Relaxed surfaces of GaHf4N2Sn2 (P-6m2)

Miller indices refer to the conventional cell with roughly a = 3.2 Å, c = 17.0 Å. A slab's termination, or an adsorbate's site, needn't be the most stable one. Unless it was free, the lattice is the bulk crystal's, which may come from another functional.

A (0001) slab (GaHf4N2Sn2), relaxed in r2SCAN:
9
Lattice="3.2389 0 0 -1.6195 2.805 0 0 0 29.1136" pbc="T T F"
Sn 0 1.87 7.332
Hf 1.619 0.935 9.89
N 0 0 11.123
Hf 0 1.87 12.383
Ga 1.619 0.935 14.557
Hf 0 1.87 16.731
N 0 0 17.99
Hf 1.619 0.935 19.224
Sn 0 1.87 21.782
